Relaxed structures from a DFT study of the (30-32)[1-210] symmetric tilt grain boundary in hcp Ti

They can include metastable forms and reference structures, such as a clean host or a free molecule. Learned potentials proposed many of the starting structures, and made any amorphous part.

One form of the boundary (Ti72), relaxed in r2SCAN:
72
Lattice="2.9357 0 0 0 14.8149 0 0 0 28.7392" pbc="T T T"
Ti 2.742 6.076 0.743
Ti 1.259 3.635 0.766
Ti 2.733 8.757 1.433
Ti 1.248 11.214 1.398
Ti 1.247 14.033 2.223
Ti 2.707 1.718 2.284
Ti 2.707 4.49 3.159
Ti 1.265 6.926 3.191
Ti 2.738 12.09 3.721
Ti 1.296 9.617 3.825
Ti 2.712 0.097 4.59
Ti 1.204 2.612 4.692
Ti 1.226 5.397 5.595
Ti 2.752 7.797 5.698
Ti 1.313 12.951 5.962
Ti 2.831 10.432 6.162
Ti 1.182 0.991 6.951
Ti 2.551 3.492 7.029
Ti 2.815 6.131 8.225
Ti 1.429 8.668 8.23
Ti 1.422 11.514 8.278
Ti 2.89 13.862 8.295
Ti 2.022 1.206 9.532
Ti 0.586 3.613 9.498
Ti 0.024 10.375 10.352
Ti 1.578 12.889 10.585
Ti 0.224 7.739 10.755
Ti 1.779 5.393 11.013
Ti 0.235 0.076 11.905
Ti 1.732 2.581 11.851
Ti 1.612 9.572 12.692
Ti 0.174 12.042 12.809
Ti 0.245 4.468 13.406
Ti 1.68 6.907 13.357
Ti 0.228 1.684 14.227
Ti 1.685 14.002 14.27
Ti 0.193 8.739 15.113
Ti 1.677 11.18 15.136
Ti 1.688 3.6 15.768
Ti 0.203 6.058 15.803
Ti 1.689 0.782 16.593
Ti 0.228 13.097 16.653
Ti 0.228 10.325 17.529
Ti 1.671 7.889 17.56
Ti 0.197 2.725 18.091
Ti 1.639 5.198 18.195
Ti 0.223 14.718 18.96
Ti 1.732 12.203 19.062
Ti 1.71 9.418 19.965
Ti 0.184 7.018 20.068
Ti 1.623 1.864 20.331
Ti 0.105 4.383 20.532
Ti 1.754 13.824 21.32
Ti 0.384 11.323 21.399
Ti 1.514 3.3 22.648
Ti 1.506 6.147 22.6
Ti 0.12 8.684 22.595
Ti 0.046 0.953 22.665
Ti 2.35 11.201 23.868
Ti 0.914 13.609 23.901
Ti 2.911 4.44 24.721
Ti 1.358 1.926 24.955
Ti 2.712 7.076 25.124
Ti 1.157 9.422 25.383
Ti 1.204 12.234 26.22
Ti 2.701 14.739 26.275
Ti 1.323 5.243 27.062
Ti 2.762 2.773 27.179
Ti 1.256 7.908 27.726
Ti 2.691 10.347 27.775
Ti 1.251 0.813 28.64
Ti 2.708 13.131 28.597

One form of the boundary (Ti64), relaxed in r2SCAN:
64
Lattice="2.9357 0 0 0 14.8149 0 0 0 25.4269" pbc="T T T"
Ti 0.734 3.895 0.309
Ti 2.202 6.273 0.457
Ti 0.734 12.271 1.166
Ti 2.202 9.843 1.434
Ti 0.734 0.215 1.708
Ti 0.734 7.622 2.246
Ti 2.202 2.435 2.52
Ti 0.734 4.863 2.788
Ti 2.202 13.68 3.497
Ti 0.734 11.302 3.645
Ti 2.202 6.469 4.576
Ti 0.734 8.866 4.578
Ti 0.734 1.163 4.78
Ti 2.202 3.648 5.039
Ti 0.734 13.208 5.883
Ti 2.202 10.715 6.067
Ti 0.734 5.479 6.873
Ti 2.202 7.93 6.967
Ti 2.202 0.348 7.313
Ti 0.734 2.765 7.414
Ti 2.202 12.386 8.25
Ti 0.734 9.837 8.418
Ti 2.202 4.642 9.254
Ti 0.734 7.059 9.355
Ti 0.734 14.292 9.701
Ti 2.202 1.928 9.795
Ti 0.734 11.508 10.601
Ti 2.202 9.014 10.785
Ti 0.734 3.76 11.629
Ti 2.202 6.245 11.888
Ti 0.734 0.938 12.091
Ti 2.202 13.357 12.09
Ti 2.202 10.92 13.022
Ti 0.734 8.542 13.171
Ti 2.202 2.544 13.88
Ti 0.734 4.972 14.148
Ti 2.202 14.6 14.421
Ti 2.202 7.193 14.96
Ti 0.734 12.38 15.233
Ti 2.202 9.952 15.502
Ti 0.734 1.135 16.211
Ti 2.202 3.513 16.359
Ti 2.202 5.949 17.291
Ti 0.734 8.346 17.29
Ti 2.202 13.652 17.493
Ti 0.734 11.167 17.752
Ti 2.202 1.607 18.596
Ti 0.734 4.1 18.78
Ti 2.202 9.336 19.586
Ti 0.734 6.885 19.68
Ti 0.734 14.467 20.026
Ti 2.202 12.049 20.127
Ti 0.734 2.429 20.964
Ti 2.202 4.978 21.131
Ti 0.734 10.173 21.967
Ti 2.202 7.756 22.068
Ti 2.202 0.523 22.414
Ti 0.734 12.886 22.508
Ti 2.202 3.307 23.314
Ti 0.734 5.801 23.499
Ti 2.202 11.055 24.342
Ti 0.734 8.57 24.601
Ti 0.734 1.458 24.804
Ti 2.202 13.877 24.805

One form of the boundary (Ti64), relaxed in r2SCAN:
64
Lattice="2.9357 0 0 0 14.8149 0 0 0 25.4272" pbc="T T T"
Ti 0.734 7.93 0.285
Ti 2.202 5.479 0.38
Ti 0.734 10.715 1.186
Ti 2.202 13.208 1.37
Ti 0.734 3.648 2.214
Ti 2.202 1.163 2.473
Ti 0.734 6.469 2.676
Ti 2.202 8.866 2.674
Ti 2.202 11.302 3.607
Ti 0.734 13.68 3.756
Ti 2.202 4.864 4.464
Ti 0.734 2.436 4.732
Ti 2.202 7.623 5.006
Ti 2.202 0.215 5.545
Ti 0.734 9.843 5.818
Ti 2.202 12.271 6.086
Ti 0.734 6.273 6.795
Ti 2.202 3.895 6.944
Ti 2.202 1.458 7.876
Ti 0.734 13.877 7.875
Ti 2.202 8.57 8.078
Ti 0.734 11.056 8.337
Ti 2.202 5.801 9.181
Ti 0.734 3.307 9.365
Ti 2.202 12.887 10.171
Ti 0.734 0.523 10.265
Ti 0.734 7.756 10.611
Ti 2.202 10.173 10.712
Ti 0.734 4.978 11.548
Ti 2.202 2.429 11.716
Ti 0.734 12.049 12.553
Ti 2.202 14.467 12.653
Ti 2.202 6.885 12.999
Ti 0.734 9.336 13.093
Ti 2.202 4.1 13.899
Ti 0.734 1.607 14.084
Ti 2.202 11.167 14.927
Ti 0.734 13.652 15.186
Ti 0.734 5.949 15.388
Ti 2.202 8.346 15.39
Ti 0.734 3.513 16.321
Ti 2.202 1.135 16.469
Ti 0.734 9.951 17.178
Ti 2.202 12.379 17.446
Ti 0.734 7.192 17.719
Ti 0.734 14.6 18.259
Ti 2.202 4.972 18.532
Ti 0.734 2.544 18.8
Ti 2.202 8.542 19.509
Ti 0.734 10.92 19.657
Ti 2.202 0.938 20.588
Ti 0.734 13.357 20.59
Ti 0.734 6.245 20.792
Ti 2.202 3.759 21.051
Ti 0.734 9.014 21.894
Ti 2.202 11.508 22.079
Ti 0.734 1.928 22.885
Ti 2.202 14.292 22.979
Ti 2.202 7.059 23.325
Ti 0.734 4.642 23.426
Ti 2.202 9.836 24.262
Ti 0.734 12.386 24.43
Ti 2.202 2.765 25.266
Ti 0.734 0.348 25.367

One form of the boundary (Ti72), relaxed in r2SCAN:
72
Lattice="2.9357 0 0 0 14.8149 0 0 0 28.9236" pbc="T T T"
Ti 0.088 0.471 0.126
Ti 1.57 5.832 0.694
Ti 0.065 3.316 0.908
Ti 1.532 8.499 1.252
Ti 0.069 11.079 1.739
Ti 0.062 13.76 2.369
Ti 1.537 1.425 2.453
Ti 0.073 6.695 3.102
Ti 1.531 4.21 3.195
Ti 0.062 9.389 3.849
Ti 1.532 11.936 4.066
Ti 0.065 2.316 4.798
Ti 1.532 14.641 4.807
Ti 0.065 5.091 5.537
Ti 1.532 7.581 5.528
Ti 1.532 10.286 6.269
Ti 0.062 12.834 6.486
Ti 1.531 3.197 7.14
Ti 0.073 0.712 7.233
Ti 1.537 5.982 7.882
Ti 0.062 8.463 7.966
Ti 0.069 11.143 8.596
Ti 1.532 13.723 9.083
Ti 0.065 4.092 9.427
Ti 1.57 1.576 9.641
Ti 0.088 6.937 10.209
Ti 1.518 9.344 10.558
Ti 2.896 11.954 10.897
Ti 1.479 5.151 11.687
Ti 0.315 14.794 11.714
Ti 2.881 2.688 11.87
Ti 0.055 10.096 12.927
Ti 2.62 7.386 13.083
Ti 1.457 12.559 13.11
Ti 0.04 4.547 13.9
Ti 1.418 1.937 14.239
Ti 2.847 14.344 14.588
Ti 1.366 8.983 15.156
Ti 2.871 11.499 15.37
Ti 1.403 6.315 15.714
Ti 2.866 3.736 16.201
Ti 2.874 1.055 16.831
Ti 1.399 13.39 16.915
Ti 2.863 8.12 17.564
Ti 1.404 10.605 17.657
Ti 2.874 5.426 18.311
Ti 1.403 2.879 18.528
Ti 1.404 0.174 19.269
Ti 2.871 12.499 19.26
Ti 1.404 7.234 19.99
Ti 2.871 9.723 19.999
Ti 1.403 4.529 20.731
Ti 2.874 1.981 20.948
Ti 1.404 11.618 21.602
Ti 2.863 14.103 21.695
Ti 1.399 8.833 22.344
Ti 2.874 6.352 22.428
Ti 2.866 3.672 23.058
Ti 1.403 1.092 23.545
Ti 2.871 10.723 23.889
Ti 1.366 13.239 24.103
Ti 2.847 7.878 24.671
Ti 1.418 5.471 25.019
Ti 0.04 2.861 25.359
Ti 1.457 9.664 26.149
Ti 2.62 0.021 26.176
Ti 0.055 12.127 26.332
Ti 2.881 4.719 27.389
Ti 0.315 7.429 27.544
Ti 1.479 2.256 27.572
Ti 2.896 10.268 28.362
Ti 1.518 12.878 28.701

The cleaved cell (Ti64, net moment 2.9 μB), relaxed in r2SCAN:
64
Lattice="2.9357 0 0 0 14.8149 0 0 0 38.4269" pbc="T T F"
Ti 0.736 3.108 7.012
Ti 2.204 5.593 7.124
Ti 0.736 0.404 7.657
Ti 0.736 12.483 7.816
Ti 2.204 9.875 8.598
Ti 0.736 7.36 8.78
Ti 2.204 2.162 9.266
Ti 0.736 4.644 9.347
Ti 2.204 14.154 9.832
Ti 0.736 11.607 10.224
Ti 0.736 8.899 11.009
Ti 2.204 6.419 11.085
Ti 0.736 1.166 11.612
Ti 2.204 3.673 11.736
Ti 0.736 13.28 12.419
Ti 2.204 10.755 12.588
Ti 0.736 5.533 13.445
Ti 2.204 7.998 13.436
Ti 2.204 0.349 14.019
Ti 0.736 2.814 14.113
Ti 2.204 12.412 14.809
Ti 0.736 9.883 14.955
Ti 2.204 4.682 15.868
Ti 0.736 7.109 15.888
Ti 0.736 14.286 16.366
Ti 2.204 1.947 16.457
Ti 0.736 11.523 17.178
Ti 2.204 9.04 17.34
Ti 0.736 3.776 18.24
Ti 2.204 6.263 18.459
Ti 0.736 0.947 18.734
Ti 2.204 13.355 18.731
Ti 2.204 10.912 19.594
Ti 0.736 8.553 19.731
Ti 2.204 2.561 20.502
Ti 0.736 4.989 20.748
Ti 2.204 14.62 21.053
Ti 2.204 7.212 21.522
Ti 0.736 12.389 21.82
Ti 2.204 9.962 22.075
Ti 0.736 1.158 22.834
Ti 2.204 3.517 22.985
Ti 2.204 5.95 23.846
Ti 0.736 8.352 23.847
Ti 2.204 13.678 24.099
Ti 0.736 11.187 24.332
Ti 2.204 1.643 25.229
Ti 0.736 4.132 25.419
Ti 2.204 9.355 26.117
Ti 0.736 6.862 26.216
Ti 2.204 12.077 26.699
Ti 0.736 14.504 26.656
Ti 0.736 2.47 27.604
Ti 2.204 5.025 27.838
Ti 0.736 10.232 28.482
Ti 2.204 7.767 28.565
Ti 2.204 0.575 29.075
Ti 0.736 12.97 29.137
Ti 2.204 3.298 29.927
Ti 0.736 5.89 30.179
Ti 0.736 8.605 30.794
Ti 2.204 11.134 30.783
Ti 0.736 1.44 31.377
Ti 2.204 13.817 31.415

The cleaved cell (Ti64, net moment 6.9 μB), relaxed in r2SCAN:
64
Lattice="2.9357 0 0 0 14.8149 0 0 0 38.4269" pbc="T T F"
Ti 0.736 0.48 6.912
Ti 0.736 12.569 7.003
Ti 2.204 9.903 7.799
Ti 0.736 7.308 7.879
Ti 0.736 4.609 8.492
Ti 2.204 2.08 8.644
Ti 2.204 14.141 9.05
Ti 0.736 11.603 9.403
Ti 2.204 6.42 10.15
Ti 0.736 8.881 10.102
Ti 0.736 1.131 10.865
Ti 2.204 3.684 10.863
Ti 0.736 13.236 11.622
Ti 2.204 10.704 11.757
Ti 0.736 5.501 12.586
Ti 2.204 7.958 12.56
Ti 2.204 0.313 13.236
Ti 0.736 2.805 13.277
Ti 2.204 12.365 13.998
Ti 0.736 9.833 14.113
Ti 2.204 4.654 15.029
Ti 0.736 7.072 15.032
Ti 2.204 1.923 15.63
Ti 0.736 14.243 15.562
Ti 0.736 11.475 16.356
Ti 2.204 8.993 16.501
Ti 0.736 3.741 17.41
Ti 2.204 6.23 17.618
Ti 0.736 0.911 17.91
Ti 2.204 13.313 17.914
Ti 2.204 10.878 18.77
Ti 0.736 8.519 18.892
Ti 2.204 2.516 19.675
Ti 0.736 4.95 19.912
Ti 2.204 14.584 20.234
Ti 2.204 7.172 20.677
Ti 0.736 12.36 21.003
Ti 2.204 9.924 21.24
Ti 0.736 1.105 22.029
Ti 2.204 3.462 22.147
Ti 2.204 5.899 22.997
Ti 0.736 8.31 23.002
Ti 2.204 13.634 23.302
Ti 0.736 11.147 23.5
Ti 2.204 1.592 24.425
Ti 0.736 4.061 24.559
Ti 2.204 9.322 25.282
Ti 0.736 6.828 25.353
Ti 2.204 12.041 25.875
Ti 0.736 14.468 25.876
Ti 0.736 2.417 26.818
Ti 2.204 4.937 26.912
Ti 0.736 10.195 27.647
Ti 2.204 7.707 27.675
Ti 0.736 12.919 28.317
Ti 2.204 0.558 28.358
Ti 2.204 3.324 29.233
Ti 0.736 5.816 29.289
Ti 0.736 8.56 29.959
Ti 2.204 11.09 30.006
Ti 2.204 13.735 30.606
Ti 0.736 1.432 30.699
Ti 0.736 4.129 31.514
Ti 2.204 6.664 31.506
